Relaxed structures from a DFT study of interstitial O at the coincidence interface of C54 TiSi2(001) with Ta-terminated WC-type TaN(0001)

They can include metastable forms and reference structures, such as a clean host or a free molecule. Learned potentials proposed many of the starting structures, and made any amorphous part.

A slab (N57OSi84Ta76Ti42), relaxed in r2SCAN with the first 59 atoms held:
260
Lattice="11.873 4.1324 0 2.3153 12.3972 0 0 0 34.83" pbc="T T F"
N 11.844 4.145 13.745
N 8.96 4.377 13.738
N 6.085 4.59 13.733
N 10.556 6.762 13.746
N 7.686 6.989 13.722
N 4.837 7.207 13.717
N 1.982 7.398 13.747
N 12.201 9.172 13.735
N 6.466 9.595 13.705
N 3.54 9.807 13.711
N 9.671 14.342 13.713
N 4.454 2.196 13.775
N 1.575 2.393 13.783
N 3.201 4.788 13.755
N 9.325 9.377 13.777
N 10.945 11.767 13.788
N 8.063 11.978 13.762
N 5.159 12.203 13.761
N 12.563 14.166 13.763
Ta 7.452 3.585 15.12
Ta 4.952 8.907 15.101
Ta 4.6 3.892 15.247
Ta 1.677 4.059 15.21
Ta 11.893 5.793 15.221
Ta 8.993 6.063 15.205
Ta 6.201 6.26 15.228
Ta 3.402 6.442 15.21
Ta 10.73 8.451 15.205
Ta 7.803 8.623 15.22
Ta 2.095 9.028 15.248
Ta 12.369 10.837 15.216
Ta 6.556 11.261 15.179
Ta 3.634 11.432 15.209
Ta 11.091 13.462 15.218
Ta 8.157 13.649 15.183
Ta 2.965 1.464 15.34
Ta 9.436 11.041 15.331
Ta 12.641 15.888 15.252
Si 10.111 5.504 17.448
Si 2.297 7.098 17.423
Si 11.968 9.564 17.449
Si 7.32 9.838 17.435
Si 5.025 10.939 17.399
Si 9.688 13.972 17.405
Si 5.088 2.686 17.46
Si 5.08 5.472 17.479
Si 7.348 7.04 17.46
Si 12.4 7.008 17.458
Ti 7.539 4.386 17.619
Ti 4.884 8.118 17.614
Si 2.646 9.87 17.597
Si 12.076 15.005 17.581
Ti 2.792 4.176 17.679
Ti 9.619 8.371 17.657
Ti 11.904 12.332 17.666
Ti 2.766 12.532 17.655
Ti 7.364 12.45 17.655
Si 2.771 1.491 17.88
Si 9.625 11.016 17.877
O 9.672 14.373 5.304
Ta 2.968 1.466 6.512
Ta 7.471 3.646 6.486
Ta 4.567 3.875 6.52
Ta 1.706 4.075 6.508
Ta 11.964 5.821 6.507
Ta 9.086 6.042 6.506
Ta 6.206 6.255 6.502
Ta 3.325 6.472 6.505
Ta 10.704 8.43 6.506
Ta 7.818 8.648 6.504
Ta 4.939 8.864 6.494
Ta 2.059 9.078 6.506
Ta 12.321 10.818 6.51
Ta 9.433 11.013 6.522
Ta 6.551 11.258 6.507
Ta 3.674 11.472 6.507
Ta 11.052 13.427 6.489
Ta 8.164 13.647 6.492
Ta 12.691 15.834 6.519
N 4.468 2.185 7.982
N 1.588 2.41 7.985
N 11.843 4.15 7.981
N 8.964 4.375 7.976
N 6.093 4.589 7.975
N 3.211 4.798 7.981
N 10.585 6.765 7.981
N 7.704 6.984 7.977
N 4.823 7.196 7.974
N 1.945 7.41 7.981
N 12.202 9.151 7.984
N 9.321 9.379 7.981
N 6.438 9.591 7.976
N 3.556 9.806 7.976
N 10.942 11.764 7.981
N 8.047 11.984 7.98
N 5.168 12.198 7.983
N 12.55 14.148 7.978
N 9.668 14.371 7.971
Ta 2.969 1.467 9.412
Ta 7.468 3.645 9.396
Ta 4.59 3.856 9.404
Ta 1.707 4.075 9.408
Ta 11.962 5.819 9.408
Ta 9.083 6.038 9.4
Ta 6.205 6.254 9.396
Ta 3.325 6.468 9.4
Ta 10.701 8.431 9.406
Ta 7.821 8.65 9.399
Ta 4.939 8.864 9.391
Ta 2.057 9.078 9.401
Ta 12.318 10.82 9.407
Ta 9.436 11.043 9.409
Ta 6.552 11.259 9.402
Ta 3.669 11.473 9.403
Ta 11.053 13.427 9.403
Ta 8.165 13.646 9.403
Ta 12.661 15.821 9.403
N 4.823 7.195 10.845
N 6.442 9.592 10.847
N 3.555 9.807 10.849
N 4.466 2.19 10.867
N 1.589 2.408 10.869
N 11.844 4.151 10.86
N 8.967 4.368 10.852
N 6.086 4.583 10.853
N 3.206 4.798 10.859
N 10.582 6.763 10.859
N 7.703 6.982 10.852
N 1.945 7.412 10.858
N 12.201 9.153 10.861
N 9.322 9.377 10.86
N 10.936 11.762 10.865
N 8.056 11.981 10.861
N 5.169 12.203 10.864
N 12.55 14.154 10.86
N 9.668 14.368 10.852
Ta 2.965 1.468 12.335
Ta 7.467 3.639 12.29
Ta 4.583 3.855 12.313
Ta 1.704 4.075 12.317
Ta 11.956 5.819 12.316
Ta 9.082 6.038 12.303
Ta 6.201 6.252 12.295
Ta 3.327 6.464 12.304
Ta 10.699 8.433 12.312
Ta 7.825 8.654 12.3
Ta 4.942 8.866 12.282
Ta 2.059 9.081 12.308
Ta 12.321 10.821 12.314
Ta 9.443 11.04 12.332
Ta 6.557 11.261 12.303
Ta 3.669 11.477 12.304
Ta 11.054 13.424 12.311
Ta 8.168 13.643 12.307
Ta 12.662 15.821 12.311
Ti 3.792 6.249 19.619
Ti 8.613 6.255 19.618
Si 8.685 3.513 19.706
Si 6.183 4.848 19.687
Si 10.971 4.84 19.722
Si 1.403 4.876 19.694
Si 11 7.624 19.681
Si 6.228 7.655 19.691
Si 3.727 8.99 19.703
Ti 6.154 10.379 19.697
Si 13.292 11.801 19.724
Ti 8.565 14.522 19.712
Ti 1.461 2.146 19.805
Si 3.918 3.479 19.78
Si 8.488 9.027 19.77
Ti 10.942 10.355 19.8
Si 3.855 11.782 19.791
Si 8.531 11.794 19.829
Si 6.194 13.109 19.831
Si 10.865 13.124 19.804
Ti 13.3 14.519 19.777
Si 3.784 4.879 21.843
Si 8.549 4.878 21.834
Ti 6.201 6.246 21.836
Si 3.844 7.624 21.826
Si 8.61 7.627 21.838
Si 6.131 8.969 21.842
Si 1.45 0.724 21.9
Ti 3.848 2.13 21.917
Si 1.503 3.545 21.906
Si 6.271 3.532 21.863
Ti 1.434 6.249 21.865
Ti 10.969 6.251 21.867
Si 10.897 8.954 21.897
Ti 3.788 10.365 21.875
Ti 8.549 10.371 21.91
Si 6.193 11.745 21.895
Si 10.944 11.777 21.895
Si 13.269 13.122 21.88
Si 8.517 13.153 21.906
Ti 10.917 14.547 21.885
Si 13.321 15.911 21.888
Si 4.965 6.915 23.949
Si 0.314 1.438 24.011
Si 2.601 2.802 24.038
Si 7.371 2.813 24.025
Ti 5.015 4.188 23.988
Ti 9.773 4.196 23.994
Si 2.661 5.561 24.017
Si 7.426 5.573 23.997
Si 9.719 6.933 23.991
Ti 2.626 8.308 23.991
Ti 7.37 8.309 23.979
Ti 12.129 8.312 24.023
Si 5.026 9.7 23.968
Si 9.789 9.697 24.028
Si 2.578 11.071 24.015
Si 7.335 11.066 24.001
Si 12.09 11.055 23.983
Ti 4.989 12.457 24.013
Ti 9.736 12.453 24.019
Si 7.389 13.85 24.003
Si 12.142 13.841 23.978
Si 5.049 2.791 26.124
Si 4.99 5.592 26.104
Si 9.785 5.578 26.123
Si 2.551 6.942 26.14
Si 7.305 6.949 26.131
Si 12.128 6.92 26.145
Ti 4.976 8.303 26.088
Si 2.674 9.699 26.14
Si 7.38 9.725 26.115
Si 12.094 9.734 26.127
Si 4.98 11.027 26.119
Ti 7.378 12.461 26.122
Ti 12.113 12.453 26.103
Si 12.128 15.175 26.111
Si 2.729 1.422 26.164
Ti 2.628 4.181 26.228
Ti 7.407 4.199 26.216
Ti 9.738 8.302 26.193
Si 9.676 11.062 26.165
Ti 2.617 12.458 26.196
Si 9.803 13.831 26.16
Ti 1.512 2.115 28.242
Si 6.001 5.005 28.25
Ti 3.727 6.234 28.248
Ti 8.512 6.247 28.216
Si 8.383 9.009 28.233
Si 3.977 11.742 28.235
Si 4.031 3.381 28.265
Si 8.791 3.367 28.253
Si 10.786 4.947 28.276
Si 1.243 5 28.259
Si 11.105 7.552 28.287
Si 6.123 7.671 28.298
Si 3.84 8.934 28.28
Ti 6.183 10.381 28.297
Ti 10.854 10.374 28.287
Si 8.525 11.84 28.305
Si 13.243 11.835 28.309
Si 6.22 13.097 28.323
Si 11 13.07 28.319
Ti 8.625 14.545 28.26
Ti 13.38 14.535 28.263

A slab (N57OSi84Ta76Ti42), relaxed in r2SCAN with the first 59 atoms held:
260
Lattice="11.873 4.1324 0 2.3153 12.3972 0 0 0 34.83" pbc="T T F"
N 11.844 4.145 13.745
N 8.96 4.377 13.738
N 6.085 4.59 13.733
N 10.556 6.762 13.746
N 7.686 6.989 13.722
N 4.837 7.207 13.717
N 1.982 7.398 13.747
N 12.201 9.172 13.735
N 6.466 9.595 13.705
N 3.54 9.807 13.711
N 9.671 14.342 13.713
N 4.454 2.196 13.775
N 1.575 2.393 13.783
N 3.201 4.788 13.755
N 9.325 9.377 13.777
N 10.945 11.767 13.788
N 8.063 11.978 13.762
N 5.159 12.203 13.761
N 12.563 14.166 13.763
Ta 7.452 3.585 15.12
Ta 4.952 8.907 15.101
Ta 4.6 3.892 15.247
Ta 1.677 4.059 15.21
Ta 11.893 5.793 15.221
Ta 8.993 6.063 15.205
Ta 6.201 6.26 15.228
Ta 3.402 6.442 15.21
Ta 10.73 8.451 15.205
Ta 7.803 8.623 15.22
Ta 2.095 9.028 15.248
Ta 12.369 10.837 15.216
Ta 6.556 11.261 15.179
Ta 3.634 11.432 15.209
Ta 11.091 13.462 15.218
Ta 8.157 13.649 15.183
Ta 2.965 1.464 15.34
Ta 9.436 11.041 15.331
Ta 12.641 15.888 15.252
Si 10.111 5.504 17.448
Si 2.297 7.098 17.423
Si 11.968 9.564 17.449
Si 7.32 9.838 17.435
Si 5.025 10.939 17.399
Si 9.688 13.972 17.405
Si 5.088 2.686 17.46
Si 5.08 5.472 17.479
Si 7.348 7.04 17.46
Si 12.4 7.008 17.458
Ti 7.539 4.386 17.619
Ti 4.884 8.118 17.614
Si 2.646 9.87 17.597
Si 12.076 15.005 17.581
Ti 2.792 4.176 17.679
Ti 9.619 8.371 17.657
Ti 11.904 12.332 17.666
Ti 2.766 12.532 17.655
Ti 7.364 12.45 17.655
Si 2.771 1.491 17.88
Si 9.625 11.016 17.877
O 10.589 6.764 5.305
Ta 2.974 1.467 6.512
Ta 7.466 3.642 6.505
Ta 4.589 3.857 6.508
Ta 1.732 4.089 6.523
Ta 11.968 5.816 6.491
Ta 9.08 6.035 6.487
Ta 6.2 6.25 6.503
Ta 3.32 6.472 6.502
Ta 10.703 8.433 6.491
Ta 7.8 8.663 6.516
Ta 4.938 8.861 6.498
Ta 2.061 9.082 6.503
Ta 12.316 10.826 6.51
Ta 9.438 11.042 6.511
Ta 6.557 11.26 6.507
Ta 3.678 11.473 6.507
Ta 11.047 13.431 6.509
Ta 8.169 13.648 6.502
Ta 12.663 15.797 6.519
N 4.471 2.191 7.984
N 1.592 2.403 7.983
N 11.856 4.153 7.979
N 8.962 4.371 7.976
N 6.082 4.582 7.978
N 3.2 4.799 7.981
N 10.585 6.762 7.972
N 7.701 6.972 7.973
N 4.819 7.194 7.974
N 1.942 7.416 7.98
N 12.195 9.16 7.981
N 9.327 9.377 7.979
N 6.444 9.587 7.975
N 3.559 9.806 7.976
N 10.935 11.768 7.984
N 8.056 11.982 7.982
N 5.176 12.198 7.983
N 12.55 14.162 7.98
N 9.667 14.372 7.98
Ta 2.971 1.467 9.412
Ta 7.466 3.643 9.398
Ta 4.584 3.857 9.405
Ta 1.702 4.075 9.408
Ta 11.966 5.817 9.405
Ta 9.082 6.035 9.397
Ta 6.202 6.251 9.396
Ta 3.32 6.47 9.4
Ta 10.7 8.432 9.404
Ta 7.824 8.645 9.398
Ta 4.939 8.863 9.392
Ta 2.059 9.082 9.401
Ta 12.315 10.823 9.407
Ta 9.437 11.04 9.41
Ta 6.557 11.257 9.403
Ta 3.674 11.475 9.402
Ta 11.05 13.432 9.405
Ta 8.168 13.647 9.404
Ta 12.665 15.827 9.403
N 4.822 7.195 10.845
N 6.443 9.591 10.847
N 3.555 9.807 10.849
N 4.466 2.191 10.867
N 1.589 2.408 10.87
N 11.847 4.153 10.86
N 8.968 4.369 10.852
N 6.083 4.583 10.853
N 3.203 4.799 10.859
N 10.582 6.762 10.857
N 7.703 6.979 10.851
N 1.944 7.413 10.857
N 12.199 9.154 10.862
N 9.323 9.376 10.861
N 10.935 11.763 10.865
N 8.057 11.98 10.861
N 5.172 12.203 10.864
N 12.552 14.157 10.859
N 9.668 14.369 10.854
Ta 2.965 1.468 12.335
Ta 7.466 3.639 12.292
Ta 4.582 3.855 12.314
Ta 1.704 4.075 12.317
Ta 11.957 5.82 12.315
Ta 9.082 6.037 12.302
Ta 6.2 6.252 12.295
Ta 3.326 6.464 12.304
Ta 10.699 8.433 12.312
Ta 7.825 8.654 12.299
Ta 4.942 8.866 12.282
Ta 2.059 9.082 12.308
Ta 12.321 10.821 12.314
Ta 9.443 11.039 12.332
Ta 6.557 11.26 12.303
Ta 3.67 11.477 12.304
Ta 11.054 13.425 12.312
Ta 8.168 13.643 12.308
Ta 12.662 15.821 12.311
Ti 3.792 6.249 19.619
Ti 8.613 6.255 19.618
Si 8.686 3.513 19.706
Si 6.183 4.847 19.686
Si 10.972 4.84 19.722
Si 1.404 4.876 19.694
Si 11 7.624 19.681
Si 6.228 7.655 19.691
Si 3.727 8.99 19.703
Ti 6.154 10.379 19.697
Si 13.292 11.802 19.724
Ti 8.565 14.522 19.712
Ti 1.461 2.146 19.805
Si 3.918 3.479 19.78
Si 8.488 9.027 19.77
Ti 10.943 10.355 19.8
Si 3.855 11.782 19.791
Si 8.531 11.794 19.829
Si 6.194 13.109 19.831
Si 10.865 13.124 19.804
Ti 13.3 14.52 19.778
Si 3.785 4.879 21.843
Si 8.549 4.878 21.834
Ti 6.202 6.246 21.836
Si 3.844 7.625 21.826
Si 8.611 7.627 21.838
Si 6.131 8.969 21.842
Si 1.45 0.724 21.9
Ti 3.849 2.13 21.917
Si 1.504 3.545 21.906
Si 6.272 3.532 21.863
Ti 1.434 6.25 21.864
Ti 10.97 6.251 21.867
Si 10.898 8.954 21.897
Ti 3.788 10.365 21.875
Ti 8.55 10.371 21.91
Si 6.193 11.745 21.895
Si 10.945 11.778 21.895
Si 13.27 13.122 21.88
Si 8.518 13.153 21.906
Ti 10.918 14.547 21.885
Si 13.321 15.912 21.889
Si 4.965 6.915 23.949
Si 0.314 1.438 24.011
Si 2.601 2.803 24.038
Si 7.371 2.813 24.025
Ti 5.015 4.188 23.988
Ti 9.774 4.196 23.994
Si 2.661 5.561 24.016
Si 7.426 5.573 23.997
Si 9.719 6.933 23.991
Ti 2.627 8.309 23.99
Ti 7.371 8.309 23.98
Ti 12.13 8.312 24.023
Si 5.027 9.7 23.968
Si 9.79 9.697 24.028
Si 2.578 11.072 24.015
Si 7.336 11.066 24.001
Si 12.091 11.055 23.984
Ti 4.99 12.457 24.013
Ti 9.736 12.454 24.019
Si 7.39 13.85 24.004
Si 12.143 13.841 23.978
Si 5.049 2.792 26.124
Si 4.99 5.593 26.104
Si 9.786 5.578 26.123
Si 2.551 6.943 26.14
Si 7.306 6.949 26.131
Si 12.128 6.92 26.145
Ti 4.977 8.303 26.088
Si 2.675 9.699 26.14
Si 7.381 9.725 26.115
Si 12.095 9.733 26.128
Si 4.981 11.028 26.119
Ti 7.378 12.461 26.123
Ti 12.114 12.453 26.103
Si 12.129 15.175 26.11
Si 2.73 1.422 26.164
Ti 2.629 4.181 26.228
Ti 7.407 4.199 26.216
Ti 9.739 8.302 26.193
Si 9.676 11.062 26.164
Ti 2.618 12.458 26.197
Si 9.803 13.831 26.159
Ti 1.512 2.114 28.242
Si 6.001 5.004 28.249
Ti 3.728 6.234 28.247
Ti 8.512 6.247 28.217
Si 8.384 9.008 28.233
Si 3.977 11.74 28.236
Si 4.03 3.38 28.265
Si 8.792 3.368 28.253
Si 10.787 4.947 28.276
Si 1.244 5 28.26
Si 11.105 7.554 28.288
Si 6.123 7.671 28.298
Si 3.841 8.934 28.281
Ti 6.184 10.381 28.296
Ti 10.855 10.374 28.286
Si 8.526 11.84 28.305
Si 13.244 11.835 28.309
Si 6.22 13.097 28.324
Si 10.998 13.071 28.318
Ti 8.625 14.545 28.259
Ti 13.379 14.533 28.262

A slab (N57OSi84Ta76Ti42), relaxed in r2SCAN with the first 59 atoms held:
260
Lattice="11.873 4.1324 0 2.3153 12.3972 0 0 0 34.83" pbc="T T F"
N 11.844 4.145 13.745
N 8.96 4.377 13.738
N 6.085 4.59 13.733
N 10.556 6.762 13.746
N 7.686 6.989 13.722
N 4.837 7.207 13.717
N 1.982 7.398 13.747
N 12.201 9.172 13.735
N 6.466 9.595 13.705
N 3.54 9.807 13.711
N 9.671 14.342 13.713
N 4.454 2.196 13.775
N 1.575 2.393 13.783
N 3.201 4.788 13.755
N 9.325 9.377 13.777
N 10.945 11.767 13.788
N 8.063 11.978 13.762
N 5.159 12.203 13.761
N 12.563 14.166 13.763
Ta 7.452 3.585 15.12
Ta 4.952 8.907 15.101
Ta 4.6 3.892 15.247
Ta 1.677 4.059 15.21
Ta 11.893 5.793 15.221
Ta 8.993 6.063 15.205
Ta 6.201 6.26 15.228
Ta 3.402 6.442 15.21
Ta 10.73 8.451 15.205
Ta 7.803 8.623 15.22
Ta 2.095 9.028 15.248
Ta 12.369 10.837 15.216
Ta 6.556 11.261 15.179
Ta 3.634 11.432 15.209
Ta 11.091 13.462 15.218
Ta 8.157 13.649 15.183
Ta 2.965 1.464 15.34
Ta 9.436 11.041 15.331
Ta 12.641 15.888 15.252
Si 10.111 5.504 17.448
Si 2.297 7.098 17.423
Si 11.968 9.564 17.449
Si 7.32 9.838 17.435
Si 5.025 10.939 17.399
Si 9.688 13.972 17.405
Si 5.088 2.686 17.46
Si 5.08 5.472 17.479
Si 7.348 7.04 17.46
Si 12.4 7.008 17.458
Ti 7.539 4.386 17.619
Ti 4.884 8.118 17.614
Si 2.646 9.87 17.597
Si 12.076 15.005 17.581
Ti 2.792 4.176 17.679
Ti 9.619 8.371 17.657
Ti 11.904 12.332 17.666
Ti 2.766 12.532 17.655
Ti 7.364 12.45 17.655
Si 2.771 1.491 17.88
Si 9.625 11.016 17.877
Ta 2.973 1.469 6.51
Ta 7.47 3.642 6.503
Ta 4.588 3.86 6.507
Ta 1.707 4.078 6.51
Ta 11.966 5.819 6.509
Ta 9.086 6.036 6.504
Ta 6.204 6.253 6.501
Ta 3.323 6.47 6.504
Ta 10.701 8.429 6.508
Ta 7.821 8.647 6.503
Ta 4.939 8.864 6.5
Ta 2.058 9.081 6.504
Ta 12.316 10.82 6.508
Ta 9.436 11.039 6.509
Ta 6.555 11.258 6.506
Ta 3.674 11.475 6.506
Ta 11.05 13.43 6.507
Ta 8.169 13.648 6.508
Ta 12.666 15.823 6.506
N 4.471 2.192 7.983
N 1.591 2.411 7.985
N 11.849 4.152 7.981
N 8.969 4.368 7.977
N 6.086 4.585 7.976
N 3.206 4.802 7.981
N 10.585 6.762 7.981
N 7.704 6.979 7.975
N 4.822 7.195 7.974
N 1.941 7.413 7.979
N 12.2 9.153 7.983
N 9.32 9.373 7.981
N 6.439 9.59 7.975
N 3.556 9.807 7.976
N 10.934 11.763 7.983
N 8.055 11.981 7.982
N 5.172 12.2 7.981
N 12.549 14.155 7.979
N 9.668 14.371 7.98
Ta 2.971 1.469 9.411
Ta 7.468 3.642 9.397
Ta 4.586 3.859 9.404
Ta 1.707 4.077 9.408
Ta 11.964 5.819 9.407
Ta 9.084 6.036 9.399
Ta 6.204 6.253 9.395
Ta 3.322 6.469 9.399
Ta 10.7 8.429 9.405
Ta 7.821 8.647 9.398
Ta 4.939 8.864 9.392
Ta 2.058 9.08 9.4
Ta 12.316 10.82 9.406
Ta 9.436 11.039 9.409
Ta 6.554 11.258 9.401
Ta 3.672 11.475 9.402
Ta 11.05 13.429 9.404
Ta 8.168 13.647 9.404
Ta 12.665 15.823 9.402
N 4.823 7.195 10.845
N 6.442 9.592 10.847
N 3.555 9.808 10.849
N 4.466 2.191 10.867
N 1.59 2.409 10.869
N 11.846 4.152 10.86
N 8.968 4.368 10.852
N 6.084 4.584 10.852
N 3.205 4.799 10.859
N 10.582 6.762 10.859
N 7.703 6.98 10.851
N 1.944 7.412 10.858
N 12.2 9.154 10.862
N 9.322 9.376 10.861
N 10.935 11.761 10.864
N 8.057 11.98 10.861
N 5.171 12.204 10.863
N 12.551 14.155 10.859
N 9.668 14.368 10.854
Ta 2.965 1.468 12.334
Ta 7.467 3.639 12.291
Ta 4.583 3.855 12.313
Ta 1.704 4.075 12.317
Ta 11.957 5.819 12.316
Ta 9.082 6.037 12.303
Ta 6.2 6.252 12.294
Ta 3.327 6.464 12.304
Ta 10.699 8.433 12.312
Ta 7.825 8.654 12.299
Ta 4.942 8.866 12.281
Ta 2.059 9.081 12.308
Ta 12.321 10.821 12.314
Ta 9.443 11.039 12.332
Ta 6.557 11.261 12.303
Ta 3.67 11.477 12.304
Ta 11.054 13.424 12.311
Ta 8.168 13.643 12.307
Ta 12.662 15.821 12.311
Ti 3.792 6.249 19.621
Ti 8.614 6.256 19.618
Si 8.685 3.513 19.703
Si 6.183 4.85 19.689
Si 10.972 4.841 19.721
Si 1.404 4.875 19.696
Si 11.001 7.625 19.682
Si 6.229 7.655 19.694
Si 3.724 8.988 19.705
Ti 6.152 10.379 19.697
Si 13.291 11.8 19.723
Ti 8.563 14.523 19.713
Ti 1.462 2.147 19.805
Si 3.917 3.481 19.782
Si 8.487 9.026 19.77
Ti 10.942 10.354 19.8
Si 3.854 11.781 19.792
Si 8.53 11.793 19.829
Si 6.193 13.109 19.831
Si 10.863 13.122 19.803
Ti 13.299 14.519 19.775
Si 3.784 4.88 21.848
Si 8.549 4.879 21.83
Ti 6.198 6.25 21.844
Si 3.847 7.624 21.831
Si 8.612 7.627 21.839
Si 6.131 8.97 21.845
Si 1.451 0.724 21.898
Ti 3.848 2.13 21.917
Si 1.505 3.546 21.907
Si 6.268 3.532 21.864
Ti 1.435 6.251 21.864
Ti 10.969 6.251 21.867
Si 10.899 8.955 21.899
Ti 3.792 10.362 21.877
Ti 8.551 10.369 21.911
Si 6.194 11.745 21.896
Si 10.944 11.776 21.895
Si 13.271 13.121 21.876
Si 8.516 13.153 21.905
Ti 10.915 14.547 21.88
Si 13.316 15.912 21.879
Si 0.318 1.446 24.004
Si 2.602 2.802 24.044
Si 7.371 2.809 24.023
Ti 5.014 4.188 23.992
Ti 9.776 4.199 23.986
Si 2.667 5.569 24.019
Si 7.429 5.567 23.987
Si 4.958 6.922 23.974
Si 9.722 6.938 23.998
Ti 2.619 8.305 23.99
Ti 7.374 8.307 23.977
Ti 12.134 8.315 24.027
Si 5.025 9.69 23.984
Si 9.788 9.694 24.037
Si 12.087 11.049 23.982
Si 2.577 11.076 23.99
Si 7.335 11.061 23.997
Ti 4.986 12.455 24.014
Ti 9.734 12.451 24.018
Si 7.388 13.848 24.003
Si 12.135 13.836 23.972
Si 5.057 2.787 26.128
Si 5.005 5.584 26.113
Si 9.815 5.569 26.127
Si 7.33 6.931 26.121
Si 12.157 6.918 26.141
Ti 4.985 8.308 26.146
Si 2.63 9.716 26.099
Si 7.377 9.723 26.098
Si 12.089 9.729 26.134
Si 4.968 11.039 26.111
Ti 12.087 12.445 26.1
Ti 7.382 12.455 26.118
Si 12.095 15.171 26.092
Si 2.744 1.421 26.178
Ti 2.639 4.188 26.228
Ti 7.41 4.201 26.205
Si 2.539 6.951 26.155
Ti 9.744 8.301 26.215
Si 9.672 11.067 26.166
Ti 2.61 12.454 26.16
Si 9.793 13.834 26.16
Si 8.784 3.389 28.238
Ti 3.738 6.239 28.249
Ti 8.569 6.247 28.211
Si 3.59 8.836 28.195
Si 8.368 9.101 28.238
Ti 6.105 10.319 28.234
Si 4.017 11.924 28.203
Ti 13.372 14.574 28.223
Ti 1.54 2.129 28.269
Si 4.015 3.341 28.266
Si 10.852 4.93 28.284
Si 1.262 5.037 28.267
Si 5.993 4.956 28.254
Si 11.156 7.549 28.274
Si 6.282 7.568 28.281
Ti 10.867 10.416 28.287
Si 8.452 11.75 28.322
Si 11.024 13.149 28.31
Ti 8.603 14.492 28.278
Si 13.197 11.887 28.362
Si 6.28 13.01 28.384
O 3.788 10.38 29.068
